Relaxed point defects in ZnBeSe2 (I-42d)

Each is one defect in a periodic cell, named by the atoms that it adds and removes. Nearby atoms may have rearranged, and its site needn't be the most stable one. Unless it was free, the lattice is the bulk crystal's, which may come from another functional.

P in place of one Se atom (Be12PSe23Zn12, charge +1), relaxed in r2SCAN:
48
Lattice="2.7168 -8.1503 -5.3557 2.7168 8.1503 -5.3557 8.1503 -2.7168 5.3557" pbc="T T T"
Zn 5.461 -2.698 -8.022
Se 4.039 -4.212 -6.772
Se 6.793 -1.096 -6.74
Se 4.117 1.205 -6.697
Be 5.314 -5.567 -5.642
Zn 8.427 -2.423 -5.635
Zn 2.734 2.729 -5.371
Be 5.436 0.016 -5.327
Zn 8.153 2.752 -5.292
Be 10.929 0.021 -5.228
Be 5.414 5.493 -5.242
Se 12.055 -4.062 -3.987
Se 4.267 -1.413 -4.043
Se 6.627 1.372 -3.996
Se 4.225 4.093 -3.995
Se 9.693 -1.343 -3.942
P 4.672 -6.334 -3.781
Se 6.223 -4.517 -3.795
Zn 2.73 -0.018 -2.76
Zn 2.839 -5.425 -2.659
Be 5.42 2.729 -2.705
Be 5.546 -7.967 -2.635
Zn 8.18 -5.513 -2.6
Be 5.311 -2.77 -2.587
Be 10.883 -2.713 -2.635
Zn 8.113 0.015 -2.637
Be 10.885 2.726 -2.644
Se 6.788 -1.587 -1.366
Se 4.092 1.488 -1.427
Se 9.515 -9.275 -1.324
Se 9.502 -3.912 -1.347
Se 1.402 -1.49 -1.312
Se 9.501 1.546 -1.326
Se 6.795 3.901 -1.332
Se 6.868 -6.963 -1.166
Se 4.012 -3.847 -1.181
Zn 10.639 5.266 -0.238
Zn 10.848 -5.451 0.008
Be 8.149 -2.728 -0.001
Zn 5.422 -0.033 -0.047
Be 8.15 2.709 0.026
Se 9.346 -1.352 1.307
Se 6.925 1.346 1.3
Se 9.393 -6.778 1.425
Se 6.982 -4.057 1.381
Se 3.907 -1.278 1.395
Be 8.153 0.016 2.612
Zn 5.439 -2.682 2.664

P in place of one Se atom (Be32PSe63Zn32, charge -1), relaxed in r2SCAN:
128
Lattice="0 -10.867 -10.7114 -10.867 0 -10.7114 10.867 0 -10.7114" pbc="T T T"
Se -1.345 -9.677 -28.129
Zn -2.702 -8.166 -26.8
Se -4.241 -9.507 -25.441
Se 1.19 -9.501 -25.444
Se -1.185 -6.799 -25.442
Zn 2.716 -10.863 -24.113
Be -5.435 -8.157 -24.096
Be 0.003 -8.152 -24.098
Zn -2.711 -5.437 -24.106
Se -6.793 -9.334 -22.77
Se -1.36 -9.341 -22.759
Se 4.074 -9.34 -22.76
Se -4.069 -6.962 -22.76
Se 1.364 -6.961 -22.76
Se -1.36 -3.907 -22.757
Zn -5.45 -10.865 -21.43
Be -8.204 -8.221 -21.357
Be -2.719 -8.153 -21.415
Be 2.719 -8.15 -21.419
Zn -5.443 -5.442 -21.418
Zn 0.005 -5.428 -21.422
Be -2.706 -2.704 -21.409
Zn -10.739 -10.761 -21.319
P -9.285 -9.514 -20.087
Se -3.906 -9.513 -20.083
Se 1.531 -9.514 -20.084
Se 6.966 -9.515 -20.084
Se -6.966 -6.787 -20.079
Se -1.527 -6.788 -20.082
Se 3.906 -6.789 -20.083
Se -3.9 -4.08 -20.086
Se 1.531 -4.077 -20.08
Se -1.514 -1.336 -20.106
Zn -10.744 -8.263 -18.865
Be -8.207 -10.796 -18.804
Zn 5.442 -8.154 -18.754
Zn 0.001 -8.15 -18.752
Zn -5.424 -2.717 -18.75
Zn -0.007 -2.694 -18.76
Zn -5.447 -8.15 -18.747
Be -8.15 -5.442 -18.73
Be -2.715 -5.431 -18.737
Be 2.718 -5.431 -18.74
Be -2.697 -0.007 -18.743
Se -6.786 -9.684 -17.403
Se -1.352 -9.678 -17.408
Se 4.083 -9.681 -17.407
Se -9.528 -6.622 -17.418
Se -4.076 -6.621 -17.405
Se 1.354 -6.624 -17.406
Se 6.791 -6.624 -17.407
Se -6.78 -4.241 -17.403
Se -1.351 -4.241 -17.409
Se 4.08 -4.24 -17.408
Se -4.072 -1.191 -17.404
Se 1.352 -1.183 -17.412
Be -5.436 -10.86 -16.065
Zn 2.715 -8.157 -16.072
Zn -8.154 -8.141 -16.101
Zn -2.717 -8.148 -16.072
Be -10.856 -5.44 -16.07
Be -5.43 -5.435 -16.06
Be -0.002 -5.431 -16.063
Be 5.432 -5.435 -16.066
Zn -8.144 -2.717 -16.07
Zn -2.712 -2.72 -16.069
Zn 2.703 -2.706 -16.084
Be -5.429 -0.005 -16.06
Be -0.005 0 -16.075
Se -4.242 -9.504 -14.726
Se 1.189 -9.507 -14.724
Se -6.618 -6.799 -14.729
Se -1.184 -6.797 -14.731
Se 4.244 -6.797 -14.732
Se -9.675 -4.073 -14.729
Se -4.242 -4.073 -14.724
Se 1.186 -4.071 -14.729
Se 6.623 -4.073 -14.728
Se -6.619 -1.362 -14.725
Se -1.185 -1.364 -14.725
Se 4.245 -1.363 -14.728
Zn -2.7 -10.851 -13.383
Be -0.005 -8.153 -13.369
Be -5.428 -8.149 -13.384
Zn -8.142 -5.435 -13.397
Zn -2.709 -5.436 -13.395
Zn 2.704 -5.445 -13.389
Be -10.859 -2.715 -13.38
Be -5.43 -2.717 -13.383
Be -0.001 -2.72 -13.383
Be 5.434 -2.716 -13.383
Zn -8.157 -0.012 -13.371
Zn -2.717 -0.005 -13.394
Se -4.064 -6.963 -12.051
Se 4.07 -3.908 -12.053
Se 1.365 -1.527 -12.05
Se 6.801 -1.527 -12.053
Se -1.35 -9.347 -12.036
Se 1.363 -6.968 -12.047
Se -6.79 -3.908 -12.049
Se -1.358 -3.91 -12.046
Se -9.524 -1.532 -12.045
Se -4.069 -1.529 -12.047
Be -2.696 -8.148 -10.705
Zn -0.005 -5.458 -10.709
Zn -5.426 -5.438 -10.719
Be -8.154 -2.707 -10.716
Be -2.716 -2.722 -10.708
Be 2.718 -2.72 -10.707
Zn 0.001 -0.003 -10.716
Zn 5.442 -0.002 -10.715
Se -1.513 -6.808 -9.354
Se -3.899 -4.085 -9.373
Se 1.533 -4.083 -9.376
Se -6.969 -1.356 -9.375
Se -1.526 -1.356 -9.372
Se 3.908 -1.355 -9.372
Zn -5.441 -2.71 -8.062
Be -2.703 -5.449 -8.039
Zn 0.008 -2.725 -8.046
Be -2.72 0 -8.03
Be 2.719 -0.002 -8.028
Se -1.351 -4.246 -6.698
Se -4.079 -1.191 -6.696
Se 1.355 -1.19 -6.696
Zn -2.712 -2.717 -5.363
Be 0.003 0.001 -5.348
Se -1.186 -1.361 -4.016
